Relaxed surfaces of KTeBO5 (Pna21)

Miller indices refer to the conventional cell with roughly a = 12.6 Å, b = 6.2 Å, c = 10.2 Å. A slab's termination, or an adsorbate's site, needn't be the most stable one. Unless it was free, the lattice is the bulk crystal's, which may come from another functional.

A (110) slab (16 B, 16 K, 80 O and 16 Te atoms), relaxed in r2SCAN:
128
Lattice="10.2043 0 0 0 13.8284 0 0 0 26.5289" pbc="T T F"
O 5.039 11.696 7.427
K 5.678 0.301 7.702
Te 2.197 6.675 7.882
K 5.685 8.316 7.986
O 0.282 7.456 8.123
O 4.138 5.973 8.24
O 2.805 8.381 8.343
O 9.488 1.132 8.39
O 8.048 1.344 8.397
B 4.663 11.554 8.65
B 4.975 5.152 8.961
O 6.232 5.689 9.245
K 0.543 3.443 9.33
O 4.577 3.89 9.337
O 9.022 5.729 9.344
K 9.612 10.473 9.256
O 7.883 3.457 9.374
O 2.278 10.398 9.448
O 5.269 10.496 9.42
O 3.848 12.499 9.354
O 1.028 12.709 9.401
O 1.654 5.903 9.542
B 7.692 2.034 9.675
B 2.491 9 9.684
O 8.487 12.707 9.671
O 6.22 1.74 9.957
Te 0.03 7.094 10.002
Te 9.792 0.066 10.108
O 3.468 1.715 10.387
O 8.747 8.232 10.353
O 1.25 8.49 10.36
O 1.081 1.286 10.517
Te 7.639 4.979 10.45
O 3.628 8.596 10.541
Te 2.415 11.992 10.534
O 6.377 8.492 10.606
O 8.534 1.49 10.714
Te 4.926 2.787 10.931
Te 5.039 9.741 11.142
B 2.373 1.13 11.254
B 7.589 8.001 11.299
O 6.264 4.134 11.502
O 7.395 6.542 11.558
O 2.703 13.558 11.589
O 8.972 4.359 11.682
O 3.691 11.034 11.677
K 6.808 13.542 11.681
O 3.707 4.064 11.775
O 0.167 6.424 11.775
O 1.116 11.332 11.797
K 4.492 6.452 11.944
O 6.351 10.936 11.917
O 9.876 13.304 11.962
O 1.076 4.154 12.058
O 9.061 10.991 12.216
B 10.143 5.032 12.303
B 10.152 11.963 12.473
O 2.272 1.821 12.57
O 5.315 1.875 12.568
O 7.815 8.627 12.622
K 1.96 9.001 12.736
O 4.758 8.83 12.802
K 9.687 1.874 12.855
Te 2.521 3.625 13.213
Te 7.623 10.434 13.316
O 9.86 5.229 13.727
K 4.585 12.184 13.674
K 7.062 5.057 13.793
O 2.713 5.431 13.907
O 0.213 12.183 13.961
O 7.374 12.238 13.958
B 5.049 2.095 14.056
B 5.041 9.026 14.226
O 3.959 3.068 14.313
O 6.178 9.904 14.471
O 4.774 0.755 14.567
O 1.249 3.122 14.611
K 9.594 7.606 14.585
O 6.219 2.726 14.731
K 1.705 0.516 14.848
O 5.269 7.634 14.754
O 3.87 9.699 14.847
O 8.809 9.994 14.753
O 7.805 0.501 14.94
O 8.793 3.024 14.852
O 2.293 7.517 14.971
O 1.162 9.924 15.027
B 2.487 6.057 15.23
B 7.475 12.928 15.275
Te 10.141 4.317 15.387
Te 10.028 11.271 15.597
O 3.432 12.568 15.815
O 1.275 5.566 15.923
Te 7.517 2.067 15.995
O 8.73 5.462 15.988
O 6.183 12.772 16.012
Te 2.536 9.079 16.079
O 8.57 12.344 16.142
O 6.352 5.568 16.169
O 3.645 5.826 16.176
Te 4.69 0.164 16.421
Te 5.132 6.964 16.526
O 1.118 12.318 16.572
B 7.593 5.058 16.845
O 3.384 1.351 16.858
B 2.59 12.024 16.853
O 6.757 8.155 16.986
O 6.13 1.349 17.128
O 0.167 3.563 17.109
O 7.38 3.66 17.081
O 8.951 1.559 17.175
O 3.92 8.329 17.185
O 9.68 10.169 17.192
O 2.78 10.602 17.154
K 5.645 10.615 17.199
K 4.509 3.585 17.273
O 1.13 8.369 17.284
B 10.077 8.907 17.568
B 9.765 2.504 17.878
O 2.946 12.714 18.132
O 4.386 12.926 18.139
O 7.908 5.678 18.186
O 9.24 8.085 18.289
O 5.385 6.602 18.405
K 0.583 5.743 18.543
Te 7.299 7.383 18.646
K 0.576 13.758 18.827
O 10.141 2.362 19.101

A (110) slab (16 B, 16 K, 80 O and 16 Te atoms), relaxed in r2SCAN with the first 41 atoms held:
128
Lattice="10.2043 0 0 0 13.8284 0 0 0 26.6944" pbc="T T F"
O 3.663 6.713 11.384
O 6.285 13.606 11.417
O 1.028 6.801 11.629
O 8.954 13.677 11.622
B 10.087 0.805 11.814
B 10.087 7.723 11.807
K 1.888 11.53 12.21
O 2.273 4.485 12.273
O 7.727 11.286 12.287
O 5.243 4.545 12.38
K 9.576 4.483 12.351
O 4.68 11.525 12.39
Te 2.453 6.356 12.826
Te 7.555 13.142 12.802
O 0.14 1.124 13.248
O 9.783 7.973 13.238
K 4.474 1.186 13.277
O 2.625 8.211 13.341
O 7.375 1.184 13.355
K 6.99 7.968 13.418
B 4.985 4.864 13.814
B 4.985 11.775 13.821
O 3.851 5.821 14.006
O 6.13 12.697 13.999
O 1.183 5.892 14.211
O 8.765 12.785 14.244
O 7.727 3.349 14.356
O 6.13 5.565 14.439
O 8.765 5.813 14.36
O 5.243 10.441 14.437
K 9.576 10.381 14.405
O 1.183 12.714 14.397
O 4.68 3.575 14.483
O 2.273 10.32 14.454
O 3.851 12.508 14.465
B 7.538 1.911 14.625
K 1.888 3.435 14.596
B 2.436 8.869 14.647
Te 10.082 0.224 14.917
Te 10.082 7.118 14.959
O 1.19 8.402 15.348
K 5.043 3.661 7.647
O 7.935 3.985 7.935
O 8.967 2.988 7.953
O 1.993 10.923 8.004
O 1.093 9.821 8.135
O 6.144 1.52 8.523
O 3.845 8.484 8.655
B 5.088 0.826 8.825
O 1.009 1.727 8.802
B 4.89 7.759 8.808
O 9.024 8.601 8.848
O 2.217 13.149 8.847
O 3.813 1.484 8.923
O 7.849 6.157 8.854
O 6.211 8.333 8.855
K 7.992 13.493 8.883
O 4.793 6.324 9.002
K 1.876 6.916 9.009
O 5.161 13.253 9.032
B 7.718 4.775 9.228
B 2.179 11.749 9.241
Te 10.102 3.07 9.585
Te 10.039 10.031 9.662
O 6.386 4.42 9.817
Te 7.624 7.703 9.949
Te 2.369 0.827 10.008
O 1.256 4.262 10.011
O 8.551 11.108 9.967
O 3.405 11.34 10.03
O 0.945 11.51 10.015
O 8.742 4.296 10.12
O 3.67 4.256 10.189
O 6.214 11.117 10.248
Te 5.043 5.478 10.716
Te 4.887 12.379 10.702
B 2.526 3.838 10.981
B 7.433 10.698 10.962
O 0.998 0.192 11.131
O 9.631 2.11 11.122
O 8.99 7.08 11.113
O 7.453 9.243 11.125
O 2.46 2.396 11.155
K 6.802 2.391 11.219
O 6.342 6.843 11.179
O 0.304 9.107 11.214
O 3.612 13.783 11.213
K 4.399 9.162 11.387
O 8.717 1.441 15.391
O 6.331 1.657 15.455
Te 7.544 4.894 15.548
O 8.684 8.247 15.501
O 3.564 8.565 15.514
O 1.227 1.312 15.599
Te 2.423 11.877 15.619
O 3.557 1.586 15.744
O 6.369 8.467 15.773
Te 4.976 2.755 16.307
Te 4.978 9.677 16.273
B 7.57 7.954 16.436
B 2.363 1.01 16.475
O 8.717 11.079 16.497
O 0.963 11.195 16.643
O 1.062 4.085 16.656
O 0.087 6.331 16.693
K 4.576 6.438 16.656
O 7.382 6.501 16.654
O 9.826 13.256 16.657
O 2.597 13.432 16.72
O 6.275 4.151 16.758
O 8.874 4.293 16.772
O 3.638 11.046 16.798
K 5.354 13.333 16.768
O 3.629 4.027 17.043
O 6.234 10.944 17.045
B 9.898 11.848 17.096
B 10.175 4.908 17.209
O 7.906 8.591 17.74
O 2.11 1.688 17.785
O 5.317 1.947 17.904
K 8.18 1.873 17.874
O 4.656 8.832 17.87
K 1.949 9.106 17.939
Te 7.884 10.528 18.093
Te 2.067 3.549 18.157
O 9.64 11.602 18.501
O 0.172 4.812 18.617
K 8.343 6.31 19.042

A (100) slab (8 B, 8 K, 40 O and 8 Te atoms), relaxed in r2SCAN with the first 26 atoms held:
64
Lattice="6.1327 0 0 0 10.2043 0 0 0 26.9374" pbc="T T F"
O 4.965 9.783 11.428
Te 3.043 10.082 11.426
O 1.148 0.14 11.492
K 4.801 6.99 11.504
K 1.146 4.474 11.56
O 1.217 7.375 11.593
O 4.979 2.625 11.688
O 3.264 1.19 12.75
O 2.988 8.673 12.705
B 2.033 7.538 12.808
B 4.1 2.436 12.857
O 2.868 6.293 12.916
O 3.145 3.571 12.96
O 1.154 7.727 13.977
O 4.916 2.273 14.072
K 4.987 9.576 14.105
K 1.331 1.888 14.161
O 1.168 4.68 14.237
Te 3.09 4.979 14.239
O 4.985 5.243 14.173
B 6.129 4.985 15.095
O 3.131 3.663 15.674
O 2.962 6.285 15.67
O 2.81 8.954 15.824
O 3.312 1.028 15.862
Te 1.516 7.555 15.868
O 1.738 7.743 7.827
K 4.47 8.178 7.82
K 1.684 1.782 7.939
O 4.374 2.231 7.936
Te 0.03 4.963 8.028
O 1.978 4.608 8.111
O 4.23 5.336 8.065
B 3.112 5 8.929
O 6.121 3.626 9.413
O 0.091 6.284 9.438
O 5.94 1.035 9.708
Te 1.553 7.578 9.652
O 0.199 8.935 9.669
Te 4.615 2.425 9.768
O 2.833 6.157 9.831
O 3.388 3.896 9.897
O 3.008 8.808 9.971
O 3.127 1.223 10.059
B 6.129 10.082 10.586
Te 4.574 2.449 15.947
O 0.245 6.125 16.028
O 5.868 3.85 16.052
O 6.013 1.185 16.204
O 0.055 8.74 16.23
B 3.049 10.08 16.784
O 4.226 9.767 17.648
O 1.887 0.151 17.654
Te 6.128 10.083 17.657
O 4.235 2.604 17.842
O 1.884 7.392 17.777
K 4.446 6.643 18.084
K 1.6 4.133 18.386
B 5.212 2.427 18.847
B 0.942 7.536 18.818
O 5.962 1.255 18.973
O 0.149 8.682 18.962
O 5.445 3.462 19.618
O 0.75 6.477 19.566

A (210) slab (24 B, 24 K, 120 O and 24 Te atoms), relaxed in r2SCAN with the first 92 atoms held:
192
Lattice="10.2043 0 0 0 17.4371 0 0 0 30.1404" pbc="T T F"
B 7.538 16.081 12.139
O 7.727 0.093 12.336
B 4.985 1.702 12.3
O 4.68 0.268 12.529
K 1.888 0.099 12.592
O 9.783 4.834 12.733
O 3.663 10.875 12.664
O 1.028 11.136 12.668
O 8.673 15.336 12.745
O 3.851 2.549 12.784
O 6.285 10.753 12.781
O 6.293 15.57 12.808
K 6.99 4.772 12.902
O 2.625 5.028 12.906
O 7.727 8.278 12.876
K 1.888 8.534 12.879
O 1.183 2.552 13.001
O 4.68 8.472 13.049
O 8.954 10.756 12.997
O 1.19 15.173 12.973
O 3.571 15.407 13.036
O 6.13 2.17 13.114
O 8.765 2.431 13.117
K 6.99 13.206 13.189
O 9.783 13.038 13.253
O 2.625 13.213 13.445
B 10.087 11.604 13.481
B 2.436 14.662 13.642
Te 7.555 1.183 13.924
Te 7.555 9.877 13.949
Te 4.979 16.355 13.897
Te 10.082 3.48 14.097
B 2.436 5.24 14.353
B 4.985 8.258 14.485
O 2.273 6.678 14.628
O 5.243 6.798 14.65
K 9.576 6.751 14.6
O 6.285 0.024 14.813
O 8.954 0.241 14.813
O 1.19 4.576 14.871
O 6.13 9.077 14.944
O 0.14 11.454 14.943
O 3.663 17.346 14.936
O 8.673 4.35 15.036
K 4.474 11.504 14.99
O 3.571 4.642 15.104
O 7.375 11.477 15.063
O 2.273 14.952 15.077
O 8.765 9.083 15.205
K 9.576 14.925 15.151
O 5.243 14.975 15.197
O 1.028 17.352 15.196
O 6.293 4.416 15.269
O 3.851 8.751 15.327
O 1.183 8.968 15.328
O 0.14 2.194 15.491
K 4.474 2.241 15.54
O 7.375 2.314 15.513
B 10.087 0.734 15.656
B 7.538 3.752 15.788
Te 4.979 5.512 16.043
Te 2.453 7.809 16.217
Te 10.082 10.074 16.244
Te 2.453 16.552 16.192
B 7.538 11.767 16.498
O 7.727 13.216 16.695
B 4.985 14.825 16.659
O 4.68 13.391 16.888
O 3.663 6.561 17.023
O 1.028 6.822 17.027
K 1.888 13.223 16.951
O 9.783 0.52 17.092
O 6.285 6.44 17.14
O 8.673 11.022 17.104
O 3.851 15.673 17.143
O 7.727 3.964 17.235
K 1.888 4.22 17.238
O 6.293 11.256 17.167
K 6.99 0.458 17.261
O 2.625 0.714 17.265
O 1.19 10.859 17.332
O 4.68 4.158 17.408
O 8.954 6.442 17.356
O 3.571 11.093 17.395
O 1.183 15.676 17.36
K 6.99 8.893 17.548
O 6.13 15.294 17.473
O 8.765 15.554 17.477
O 9.783 8.724 17.612
B 10.087 7.29 17.84
O 2.625 8.899 17.804
B 2.436 10.348 18.001
K 7.873 17.234 7.377
O 8.7 2.279 7.573
B 7.697 2.994 8.041
O 7.731 4.387 8.029
K 7.029 9.061 8.243
O 10.086 9.01 8.361
O 6.361 15.22 8.384
O 6.615 2.285 8.546
O 7.662 12.727 8.514
O 6.221 6.533 8.749
O 8.944 6.68 8.699
O 9.132 15.052 8.687
O 10.174 17.145 8.76
K 9.967 11.646 9.11
B 9.914 16.005 9.354
Te 7.561 5.575 9.535
Te 7.505 14.286 9.479
Te 5.038 3.119 9.592
Te 9.99 7.866 9.762
K 9.831 1.927 10.098
O 1.527 8.552 10.339
O 2.176 10.895 10.334
K 4.665 16.111 10.324
O 6.285 4.339 10.399
B 2.438 9.562 10.353
O 5.306 11.23 10.428
O 8.911 4.589 10.475
O 3.749 4.254 10.635
O 3.707 9.04 10.589
B 5.068 12.582 10.623
O 6 13.547 10.585
O 0.248 15.757 10.63
O 2.311 1.976 10.654
O 8.648 8.79 10.677
O 7.441 15.837 10.699
O 5.281 1.767 10.849
O 1.016 4.306 10.819
O 8.744 13.43 10.822
O 6.302 8.77 10.863
O 1.196 13.272 10.938
O 3.804 13.052 10.954
K 4.541 6.546 11.097
O 0.162 6.574 11.107
O 7.452 6.686 11.176
B 10.069 5.024 11.296
B 7.546 8.103 11.432
Te 5.031 9.826 11.727
Te 2.445 3.438 11.788
Te 2.396 12.148 11.882
Te 10.051 14.361 11.886
Te 4.949 12.068 18.255
Te 7.498 14.281 18.258
Te 7.547 5.554 18.352
Te 10.133 16.603 18.414
B 2.444 0.889 18.709
B 4.967 3.968 18.845
O 2.35 2.306 18.965
O 5.264 2.418 19.033
K 9.643 2.446 19.044
O 6.298 13.157 19.202
O 8.906 13.377 19.186
O 1.2 0.222 19.277
O 6.118 4.686 19.321
O 0.179 7.225 19.292
O 3.642 12.999 19.318
O 2.339 10.592 19.442
O 3.546 0.202 19.464
O 8.851 4.738 19.505
O 7.413 7.016 19.487
O 5.35 10.672 19.51
B 10.17 13.847 19.518
O 0.898 12.883 19.556
O 8.81 17.39 19.551
O 3.809 4.403 19.665
O 1.183 4.653 19.741
O 0.204 15.199 19.712
O 6.63 0.44 19.801
K 9.767 10.318 19.816
O 7.278 15.534 19.806
B 7.54 16.867 19.787
K 4.729 7.065 20.042
Te 4.888 1.126 20.378
Te 10.141 5.873 20.548
Te 2.459 3.417 20.606
Te 2.403 12.143 20.662
B 4.812 10.425 20.786
K 4.865 14.783 21.031
O 3.841 2.312 21.441
O 1.119 2.459 21.391
O 5.072 9.284 21.38
O 4.03 11.377 21.454
O 1.513 6.707 21.594
O 2.56 13.702 21.627
O 1.258 11.209 21.756
O 4.984 17.419 21.78
K 1.927 17.368 21.897
O 2.629 4.604 22.112
B 2.595 5.998 22.1
O 3.598 6.712 22.567
K 2.771 9.196 22.763

A (001) slab (8 B, 8 K, 40 O and 8 Te atoms), relaxed in r2SCAN with the first 24 atoms held:
64
Lattice="6.1327 0 0 0 12.3942 0 0 0 25.3794" pbc="T T F"
O 4.985 4.856 10.75
O 4.214 11.053 10.75
O 0.245 3.029 11.637
O 2.821 9.227 11.637
O 2.962 3.36 11.792
O 2.868 6.114 11.799
O 0.104 9.557 11.792
O 0.198 12.311 11.799
K 4.398 1.329 12.497
K 4.801 7.526 12.497
O 1.849 1.239 12.882
O 1.217 7.437 12.882
B 1.034 0.024 13.045
B 2.033 6.221 13.045
Te 1.516 3.161 13.062
Te 1.551 9.359 13.062
O 1.154 5.053 13.234
O 1.913 11.25 13.234
O 0.078 0.128 14.18
O 2.988 6.325 14.18
O 0.065 2.842 14.272
O 3.001 9.039 14.272
O 2.81 3.205 14.46
O 0.256 9.402 14.46
O 4.993 5.139 7.817
O 4.207 11.336 7.817
Te 4.741 3.163 7.971
Te 4.459 9.36 7.971
O 4.138 1.23 8.244
O 5.062 7.427 8.245
B 4.745 0.035 8.417
B 4.455 6.232 8.418
O 3.185 3.452 9.068
O 6.014 9.649 9.068
O 3.273 6.168 9.171
O 5.927 12.365 9.171
O 5.969 3.016 9.364
O 3.231 9.213 9.364
K 1.927 1.298 9.937
K 1.14 7.496 9.938
O 1.181 4.831 10.214
O 1.886 11.028 10.214
B 0.036 3.959 10.526
Te 3.079 4.791 10.502
B 3.031 10.157 10.526
Te 6.12 10.988 10.502
K 4.908 4.866 15.019
K 4.289 11.065 15.02
O 4.077 1.237 15.095
O 5.123 7.433 15.095
B 3.1 2.185 15.535
B 6.1 8.381 15.534
Te 6.015 1.366 15.636
Te 3.185 7.564 15.635
O 1.801 1.692 16.107
O 1.266 7.889 16.106
O 3.767 2.937 16.696
O 5.229 2.903 16.745
O 3.971 9.102 16.743
O 5.433 9.131 16.698
O 5.87 0.078 16.896
O 3.33 6.277 16.897
K 1.644 4.432 17.265
K 1.419 10.627 17.269
